Relaxed structures: Pnma Cr3C(011) on P63/mmc Hf(10-10)

2 cells of Cr3C(011) on 5 of Hf(10-10), with [100] along [0001]; the film is strained by +0.2% and −3.2% in the plane and +1.8% along its normal. The learned potential PET-MAD placed the film on the substrate, for up to three pairs of terminations. DFT then relaxed up to 6 Å on each side of the interface, with the rest of the substrate held and the rest of the film rigid, and the same atoms of each slab alone.

The interface (32 C, 96 Cr and 50 Hf atoms), relaxed in r2SCAN+rVV10:
178
Lattice="0 5.022 0 -15.9136 0 0 0 0 40.96" pbc="T T F"
Hf -12.748 3.772 6.749
Hf -9.566 3.772 6.749
Hf -6.383 3.772 6.749
Hf -3.2 3.772 6.749
Hf -0.017 3.772 6.749
Hf -14.337 1.257 7.639
Hf -11.155 1.257 7.639
Hf -7.972 1.257 7.639
Hf -4.789 1.257 7.639
Hf -1.607 1.257 7.639
Hf -14.332 3.771 9.418
Hf -11.149 3.771 9.418
Hf -7.966 3.771 9.418
Hf -4.784 3.771 9.418
Hf -1.601 3.771 9.418
Hf -12.739 1.257 10.363
Hf -9.556 1.257 10.363
Hf -6.374 1.257 10.363
Hf -3.191 1.257 10.363
Hf -0.008 1.257 10.363
Hf -12.731 3.767 12.19
Hf -9.548 3.767 12.19
Hf -6.365 3.767 12.19
Hf -3.183 3.767 12.19
Hf 0 3.767 12.19
Hf -14.322 1.256 13.109
Hf -11.139 1.256 13.109
Hf -7.957 1.256 13.109
Hf -4.774 1.256 13.109
Hf -1.591 1.256 13.109
Hf -1.574 3.752 14.847
Hf -14.289 3.778 14.921
Hf -4.76 3.75 14.952
Hf -11.142 3.779 15.008
Hf -7.943 3.763 15.023
Hf -3.13 1.219 15.839
Hf -6.329 1.247 15.909
Hf -0.025 1.239 15.856
Hf -9.55 1.272 15.918
Hf -12.769 1.3 15.965
Hf -0.017 3.71 17.424
Hf -3.036 3.707 17.504
Hf -12.829 3.877 17.788
Hf -6.167 3.697 17.871
Hf -9.564 3.819 17.87
Hf -7.882 1.341 18.544
Hf -4.737 1.122 18.582
Hf -10.905 1.293 18.743
Hf -14.344 1.268 18.879
Hf -1.726 1.309 18.917
Cr -15.735 3.937 19.878
C -9.535 2.837 19.968
Cr -3.693 3.472 19.952
C -13.68 4.29 19.992
Cr -11.724 3.319 20.051
Cr -7.685 3.866 20.08
C -5.402 4.379 20.246
C -1.432 3.004 20.511
Cr -12.28 0.508 20.767
Cr -4.159 0.965 21.015
Cr -8.379 1.382 20.986
Cr -0.145 1.471 20.979
Cr -6.096 2.585 21.014
Cr -9.958 4.625 21.137
Cr -13.798 2.646 21.197
Cr -2.043 4.725 21.26
Cr -14.433 0.034 21.745
Cr -6.512 0.068 21.745
Cr -10.559 2.213 21.715
Cr -2.481 2.231 21.931
Cr -4.367 3.93 22.274
Cr -8.319 3.332 22.427
Cr -0.291 3.341 22.362
Cr -12.248 3.994 22.503
C -10.97 0.527 22.67
C -14.909 1.749 22.73
C -7.013 1.765 22.676
C -3.066 0.479 22.813
Cr -8.846 0.833 23.111
Cr -0.809 0.788 23.118
Cr -12.778 1.444 23.108
Cr -4.884 1.452 23.123
Cr -14.196 3.283 23.815
Cr -6.258 3.325 23.759
Cr -10.22 3.989 23.802
Cr -2.276 3.979 23.829
C -4.043 3.029 24.103
C -11.98 3.023 24.186
C -0.049 4.235 24.178
C -8.027 4.262 24.173
Cr -14.7 0.763 24.494
Cr -6.798 0.788 24.475
Cr -10.733 1.483 24.484
Cr -2.785 1.493 24.507
Cr -8.588 2.534 25.021
Cr -0.629 2.52 25.007
Cr -4.611 4.746 24.981
Cr -12.544 4.76 25.023
Cr -9.079 0.027 25.679
Cr -1.122 0.027 25.679
Cr -12.996 2.234 25.676
Cr -5.039 2.234 25.676
Cr -14.843 3.978 26.128
Cr -6.886 3.978 26.128
Cr -10.892 3.263 26.167
Cr -2.935 3.263 26.167
C -13.604 0.511 26.521
C -5.647 0.511 26.521
C -9.596 1.748 26.548
C -1.639 1.748 26.548
Cr -11.365 0.773 26.831
Cr -3.408 0.773 26.831
Cr -15.337 1.486 26.827
Cr -7.38 1.486 26.827
Cr -8.803 3.299 27.601
Cr -0.846 3.299 27.601
Cr -12.778 4.01 27.596
Cr -4.821 4.01 27.596
C -14.545 3.035 27.881
C -6.588 3.035 27.881
C -10.538 4.273 27.904
C -2.581 4.273 27.904
Cr -9.301 0.807 28.3
Cr -1.344 0.807 28.3
Cr -13.25 1.521 28.258
Cr -5.293 1.521 28.258
Cr -15.058 4.76 28.749
Cr -7.102 4.76 28.749
Cr -11.144 2.555 28.756
Cr -3.188 2.555 28.756
Cr -11.596 0.037 29.424
Cr -3.639 0.037 29.424
Cr -15.561 2.251 29.417
Cr -7.605 2.251 29.417
Cr -13.441 3.3 29.925
Cr -5.484 3.3 29.925
Cr -9.458 4.001 29.907
Cr -1.501 4.001 29.907
C -8.193 0.539 30.247
C -0.236 0.539 30.247
C -12.173 1.743 30.271
C -4.216 1.743 30.271
Cr -13.945 0.789 30.605
Cr -5.988 0.789 30.605
Cr -9.962 1.506 30.613
Cr -2.006 1.506 30.613
Cr -11.422 3.3 31.346
Cr -3.465 3.3 31.346
Cr -15.401 4.01 31.334
Cr -7.444 4.01 31.334
C -9.211 3.077 31.706
C -1.254 3.077 31.706
C -13.184 4.244 31.702
C -5.227 4.244 31.702
Cr -15.905 1.484 32.04
Cr -7.948 1.484 32.04
Cr -11.929 0.808 32.056
Cr -3.972 0.808 32.056
Cr -13.749 2.514 32.598
Cr -5.792 2.514 32.598
Cr -9.763 4.814 32.587
Cr -1.806 4.814 32.587
Cr -14.247 0.011 33.203
Cr -6.29 0.011 33.203
Cr -10.264 2.285 33.212
Cr -2.308 2.285 33.212
Cr -8.05 3.295 33.594
Cr -0.093 3.295 33.594
Cr -12.018 4.012 33.595
Cr -4.062 4.012 33.595
C -10.963 0.628 33.948
C -3.007 0.628 33.948
C -14.949 1.663 33.945
C -6.992 1.663 33.945
Cr -8.67 0.651 34.213
Cr -0.713 0.651 34.213
Cr -12.65 1.632 34.212
Cr -4.693 1.632 34.212

The strained slab of Pnma Cr3C(011) alone (32 C and 96 Cr atoms), relaxed in r2SCAN+rVV10:
128
Lattice="0 5.022 0 -15.9136 0 0 0 0 28" pbc="T T F"
Cr -11.56 3.164 6.981
Cr -3.603 3.164 6.981
Cr -15.529 4.117 6.983
Cr -7.571 4.118 6.983
C -13.243 4.145 7.248
C -5.287 4.145 7.248
C -9.255 3.139 7.258
C -1.299 3.138 7.258
Cr -12.18 0.749 7.622
Cr -4.224 0.749 7.622
Cr -8.201 1.51 7.626
Cr -0.244 1.51 7.626
Cr -13.943 2.476 8.012
Cr -5.987 2.476 8.012
Cr -9.962 4.804 8.015
Cr -2.006 4.804 8.015
Cr -10.473 2.308 8.652
Cr -2.516 2.308 8.652
Cr -14.452 4.966 8.659
Cr -6.495 4.966 8.66
Cr -8.311 3.305 9.177
Cr -0.354 3.306 9.176
Cr -12.285 3.976 9.161
Cr -4.328 3.975 9.16
C -11.033 0.549 9.527
C -3.076 0.549 9.527
C -15.01 1.705 9.524
C -7.053 1.705 9.524
Cr -8.807 0.769 9.873
Cr -0.85 0.769 9.873
Cr -12.789 1.489 9.871
Cr -4.832 1.489 9.872
Cr -14.223 3.259 10.614
Cr -6.266 3.259 10.614
Cr -10.241 4.016 10.617
Cr -2.284 4.016 10.617
C -11.995 3.034 10.93
C -4.038 3.034 10.93
C -8.021 4.252 10.953
C -0.064 4.251 10.953
Cr -14.704 0.769 11.311
Cr -6.747 0.769 11.311
Cr -10.719 1.495 11.303
Cr -2.762 1.495 11.303
Cr -8.6 2.521 11.79
Cr -0.643 2.521 11.79
Cr -12.571 4.763 11.781
Cr -4.614 4.763 11.781
Cr -9.095 0.026 12.465
Cr -1.138 0.026 12.465
Cr -13.012 2.233 12.462
Cr -5.055 2.233 12.462
Cr -14.859 3.977 12.914
Cr -6.902 3.977 12.914
Cr -10.908 3.262 12.953
Cr -2.951 3.262 12.953
C -13.62 0.51 13.307
C -5.663 0.51 13.307
C -9.612 1.747 13.334
C -1.655 1.747 13.334
Cr -11.381 0.772 13.617
Cr -3.424 0.772 13.617
Cr -15.353 1.485 13.613
Cr -7.396 1.485 13.613
Cr -8.819 3.298 14.387
Cr -0.862 3.298 14.387
Cr -12.794 4.009 14.382
Cr -4.837 4.009 14.382
C -14.561 3.034 14.667
C -6.604 3.034 14.667
C -10.554 4.272 14.69
C -2.597 4.272 14.69
Cr -13.266 1.52 15.044
Cr -5.309 1.52 15.044
Cr -9.317 0.806 15.086
Cr -1.36 0.806 15.086
Cr -11.16 2.554 15.542
Cr -3.204 2.554 15.542
Cr -15.074 4.76 15.535
Cr -7.118 4.76 15.535
Cr -11.612 0.037 16.209
Cr -3.655 0.037 16.209
Cr -15.577 2.25 16.203
Cr -7.62 2.25 16.203
Cr -13.457 3.3 16.711
Cr -5.5 3.3 16.711
Cr -9.474 4 16.693
Cr -1.517 4 16.693
C -8.209 0.538 17.033
C -0.252 0.538 17.033
C -12.189 1.742 17.057
C -4.232 1.742 17.057
Cr -13.961 0.788 17.391
Cr -6.004 0.788 17.391
Cr -9.978 1.505 17.399
Cr -2.022 1.505 17.399
Cr -11.438 3.299 18.132
Cr -3.481 3.299 18.132
Cr -15.417 4.009 18.12
Cr -7.46 4.009 18.12
C -9.227 3.076 18.492
C -1.27 3.076 18.492
C -13.2 4.244 18.488
C -5.243 4.244 18.488
Cr -11.945 0.807 18.841
Cr -3.988 0.807 18.841
Cr -7.964 1.483 18.826
Cr -0.008 1.483 18.826
Cr -13.765 2.513 19.384
Cr -5.808 2.513 19.384
Cr -9.779 4.814 19.372
Cr -1.822 4.814 19.372
Cr -14.263 0.01 19.988
Cr -6.307 0.01 19.988
Cr -10.28 2.284 19.998
Cr -2.324 2.284 19.998
Cr -8.066 3.294 20.38
Cr -0.109 3.294 20.38
Cr -12.034 4.011 20.381
Cr -4.078 4.011 20.381
C -10.979 0.627 20.733
C -3.022 0.627 20.733
C -14.965 1.663 20.73
C -7.008 1.663 20.73
Cr -8.686 0.65 20.999
Cr -0.729 0.65 20.999
Cr -12.666 1.631 20.998
Cr -4.709 1.631 20.998

The interface (32 C, 96 Cr and 50 Hf atoms), relaxed in r2SCAN+rVV10:
178
Lattice="0 5.022 0 -15.9136 0 0 0 0 40.32" pbc="T T F"
Hf -12.748 3.772 6.587
Hf -9.566 3.772 6.587
Hf -6.383 3.772 6.587
Hf -3.2 3.772 6.587
Hf -0.017 3.772 6.587
Hf -14.337 1.257 7.478
Hf -11.155 1.257 7.478
Hf -7.972 1.257 7.478
Hf -4.789 1.257 7.478
Hf -1.607 1.257 7.478
Hf -14.332 3.771 9.257
Hf -11.149 3.771 9.257
Hf -7.966 3.771 9.257
Hf -4.784 3.771 9.257
Hf -1.601 3.771 9.257
Hf -12.739 1.257 10.202
Hf -9.556 1.257 10.202
Hf -6.374 1.257 10.202
Hf -3.191 1.257 10.202
Hf -0.008 1.257 10.202
Hf -12.731 3.767 12.029
Hf -9.548 3.767 12.029
Hf -6.365 3.767 12.029
Hf -3.183 3.767 12.029
Hf 0 3.767 12.029
Hf -14.322 1.256 12.947
Hf -11.139 1.256 12.947
Hf -7.957 1.256 12.947
Hf -4.774 1.256 12.947
Hf -1.591 1.256 12.947
Hf -14.299 3.786 14.824
Hf -7.944 3.78 14.769
Hf -4.76 3.764 14.774
Hf -1.594 3.763 14.768
Hf -11.146 3.79 14.851
Hf -6.345 1.213 15.714
Hf -3.176 1.239 15.707
Hf -9.499 1.324 15.699
Hf -0.021 1.331 15.658
Hf -12.743 1.246 15.764
Hf -6.362 3.66 17.485
Hf -3.186 3.729 17.525
Hf -9.515 3.883 17.547
Hf -0.009 3.943 17.457
Hf -12.754 3.709 17.811
Hf -14.428 1.239 18.403
Hf -11.052 1.211 18.384
Hf -4.781 0.811 18.542
Hf -8.038 1.531 18.53
Hf -1.529 1.665 18.503
Cr -5.366 2.609 20.12
Cr -10.944 3.267 20.092
Cr -14.966 3.95 20.081
Cr -1.27 4.736 20.064
Cr -7.065 4.176 20.161
Cr -9.286 4.797 20.152
Cr -13.149 2.393 20.298
Cr -3.148 3.136 20.254
C -9.604 1.692 20.488
C -13.676 0.452 20.641
C -5.626 0.638 20.674
C -1.67 1.641 20.734
Cr -15.495 1.375 20.929
Cr -11.523 0.8 20.975
Cr -3.499 0.837 20.959
Cr -7.468 1.437 21.049
Cr -8.923 3.166 21.738
Cr -0.933 3.206 21.695
Cr -12.873 4.045 21.748
Cr -4.932 4.115 21.763
C -14.655 2.969 21.872
C -6.692 3.068 21.927
C -10.654 4.242 21.898
C -2.708 4.236 21.927
Cr -9.408 0.773 22.393
Cr -1.449 0.723 22.454
Cr -13.424 1.433 22.492
Cr -5.393 1.534 22.451
Cr -11.248 2.529 22.813
Cr -15.202 4.698 22.814
Cr -3.257 2.528 22.861
Cr -7.253 4.741 22.869
Cr -11.644 0.016 23.534
Cr -3.705 0.016 23.534
Cr -15.65 2.203 23.501
Cr -7.677 2.237 23.549
Cr -13.516 3.271 24.041
Cr -5.552 3.295 24.027
Cr -9.543 3.987 24.009
Cr -1.563 3.96 24.02
C -8.285 0.509 24.397
C -0.303 0.493 24.38
C -12.239 1.731 24.393
C -4.29 1.738 24.407
Cr -14.006 0.758 24.731
Cr -6.04 0.763 24.721
Cr -10.035 1.48 24.703
Cr -2.064 1.465 24.725
Cr -11.453 3.274 25.47
Cr -3.496 3.274 25.47
Cr -15.428 3.984 25.465
Cr -7.471 3.984 25.465
C -9.238 3.01 25.75
C -1.281 3.01 25.75
C -13.187 4.248 25.773
C -5.231 4.248 25.773
Cr -15.899 1.495 26.127
Cr -7.943 1.495 26.127
Cr -11.95 0.781 26.169
Cr -3.994 0.781 26.169
Cr -13.794 2.529 26.625
Cr -5.837 2.529 26.625
Cr -9.751 4.735 26.618
Cr -1.795 4.735 26.618
Cr -14.252 0.001 27.307
Cr -6.295 0.001 27.307
Cr -10.213 2.208 27.304
Cr -2.256 2.208 27.304
Cr -8.108 3.238 27.795
Cr -0.152 3.238 27.795
Cr -12.06 3.953 27.757
Cr -4.103 3.953 27.757
C -10.82 0.486 28.149
C -2.864 0.486 28.149
C -14.769 1.723 28.176
C -6.813 1.723 28.176
Cr -8.582 0.748 28.459
Cr -0.625 0.748 28.459
Cr -12.554 1.46 28.455
Cr -4.597 1.46 28.455
Cr -14 3.28 29.187
Cr -6.044 3.28 29.187
Cr -10.03 3.959 29.174
Cr -2.073 3.959 29.174
C -11.799 3.012 29.55
C -3.843 3.012 29.55
C -15.77 4.223 29.554
C -7.813 4.223 29.554
Cr -14.511 0.768 29.927
Cr -6.554 0.768 29.927
Cr -10.532 1.442 29.909
Cr -2.575 1.442 29.909
Cr -8.386 2.513 30.412
Cr -0.429 2.513 30.412
Cr -12.367 4.724 30.404
Cr -4.411 4.724 30.404
Cr -8.873 0.018 31.067
Cr -0.916 0.018 31.067
Cr -12.851 2.195 31.07
Cr -4.894 2.195 31.07
Cr -10.656 3.259 31.468
Cr -2.699 3.259 31.468
Cr -14.634 3.971 31.482
Cr -6.677 3.971 31.482
C -13.341 0.455 32.026
C -5.385 0.455 32.026
C -9.365 1.758 32.028
C -1.408 1.758 32.028
Cr -11.166 0.742 32.272
Cr -3.209 0.742 32.272
Cr -15.144 1.466 32.287
Cr -7.187 1.466 32.287
Cr -8.479 3.367 33.007
Cr -0.522 3.367 33.007
Cr -12.454 3.868 33.003
Cr -4.497 3.868 33.003
C -14.351 2.995 33.237
C -6.394 2.995 33.237
C -10.373 4.238 33.219
C -2.416 4.238 33.219
Cr -8.985 0.576 33.596
Cr -1.028 0.576 33.596
Cr -12.954 1.634 33.601
Cr -4.997 1.634 33.601
Cr -10.667 2.369 33.745
Cr -2.711 2.369 33.745
Cr -14.638 4.868 33.756
Cr -6.681 4.868 33.756

The strained slab of Pnma Cr3C(011) alone (32 C and 96 Cr atoms), relaxed in r2SCAN+rVV10:
128
Lattice="0 5.022 0 -15.9136 0 0 0 0 26.88" pbc="T T F"
Cr -13.439 2.414 6.665
Cr -5.483 2.413 6.665
Cr -9.463 4.949 6.662
Cr -1.507 4.949 6.662
Cr -11.1 3.128 6.812
Cr -3.143 3.128 6.812
Cr -15.072 4.231 6.81
Cr -7.115 4.231 6.81
C -13.623 0.535 7.048
C -5.667 0.535 7.047
C -9.644 1.804 7.037
C -1.687 1.804 7.037
Cr -11.586 0.91 7.38
Cr -3.629 0.91 7.38
Cr -15.565 1.428 7.376
Cr -7.608 1.428 7.376
Cr -8.929 3.28 8.138
Cr -0.972 3.28 8.138
Cr -12.909 4.08 8.148
Cr -4.952 4.08 8.148
C -14.684 3.042 8.385
C -6.728 3.042 8.384
C -10.706 4.316 8.386
C -2.75 4.316 8.386
Cr -9.428 0.813 8.902
Cr -1.471 0.813 8.902
Cr -13.408 1.525 8.909
Cr -5.451 1.525 8.909
Cr -15.214 4.771 9.349
Cr -7.257 4.771 9.349
Cr -11.24 2.59 9.351
Cr -3.283 2.59 9.351
Cr -11.689 0.072 9.98
Cr -3.732 0.072 9.979
Cr -15.669 2.266 9.975
Cr -7.713 2.266 9.975
Cr -13.516 3.331 10.507
Cr -5.559 3.331 10.507
Cr -9.537 4.03 10.491
Cr -1.58 4.03 10.492
C -8.284 0.555 10.878
C -0.327 0.555 10.878
C -12.26 1.781 10.884
C -4.303 1.781 10.884
Cr -14.017 0.82 11.199
Cr -6.06 0.82 11.199
Cr -10.047 1.512 11.193
Cr -2.09 1.512 11.193
Cr -11.466 3.324 11.948
Cr -3.509 3.324 11.948
Cr -15.441 4.035 11.943
Cr -7.484 4.035 11.943
C -9.251 3.06 12.228
C -1.294 3.06 12.228
C -13.2 4.298 12.252
C -5.244 4.298 12.252
Cr -11.963 0.832 12.648
Cr -4.007 0.832 12.648
Cr -7.956 1.546 12.606
Cr 0.001 1.546 12.606
Cr -13.807 2.579 13.104
Cr -5.85 2.579 13.104
Cr -9.764 4.785 13.096
Cr -1.808 4.785 13.096
Cr -14.265 0.051 13.786
Cr -6.308 0.051 13.786
Cr -10.226 2.259 13.782
Cr -2.269 2.259 13.782
Cr -12.073 4.003 14.235
Cr -4.116 4.003 14.235
Cr -8.121 3.288 14.274
Cr -0.165 3.288 14.274
C -10.833 0.536 14.627
C -2.877 0.536 14.627
C -14.782 1.773 14.654
C -6.826 1.773 14.654
Cr -8.595 0.798 14.937
Cr -0.638 0.798 14.937
Cr -12.567 1.51 14.934
Cr -4.61 1.51 14.934
Cr -14.013 3.33 15.665
Cr -6.057 3.33 15.665
Cr -10.043 4.009 15.653
Cr -2.086 4.009 15.653
C -11.812 3.063 16.029
C -3.856 3.063 16.029
C -15.783 4.273 16.032
C -7.826 4.273 16.032
Cr -14.524 0.818 16.405
Cr -6.567 0.818 16.405
Cr -10.545 1.492 16.387
Cr -2.588 1.492 16.387
Cr -8.399 2.563 16.89
Cr -0.442 2.563 16.89
Cr -12.38 4.775 16.882
Cr -4.424 4.775 16.882
Cr -8.886 0.069 17.545
Cr -0.929 0.069 17.545
Cr -12.864 2.246 17.549
Cr -4.907 2.246 17.549
Cr -10.669 3.309 17.946
Cr -2.712 3.309 17.946
Cr -14.647 4.022 17.96
Cr -6.69 4.022 17.96
C -13.354 0.506 18.504
C -5.398 0.506 18.504
C -9.378 1.808 18.506
C -1.421 1.808 18.506
Cr -11.179 0.792 18.75
Cr -3.222 0.792 18.75
Cr -15.157 1.517 18.765
Cr -7.2 1.517 18.765
Cr -8.492 3.417 19.485
Cr -0.535 3.417 19.485
Cr -12.467 3.919 19.481
Cr -4.51 3.919 19.481
C -14.364 3.046 19.716
C -6.407 3.046 19.716
C -10.386 4.289 19.697
C -2.429 4.289 19.697
Cr -8.998 0.627 20.074
Cr -1.041 0.627 20.074
Cr -12.967 1.684 20.079
Cr -5.01 1.684 20.079
Cr -10.68 2.419 20.224
Cr -2.724 2.419 20.224
Cr -14.651 4.918 20.234
Cr -6.694 4.918 20.234
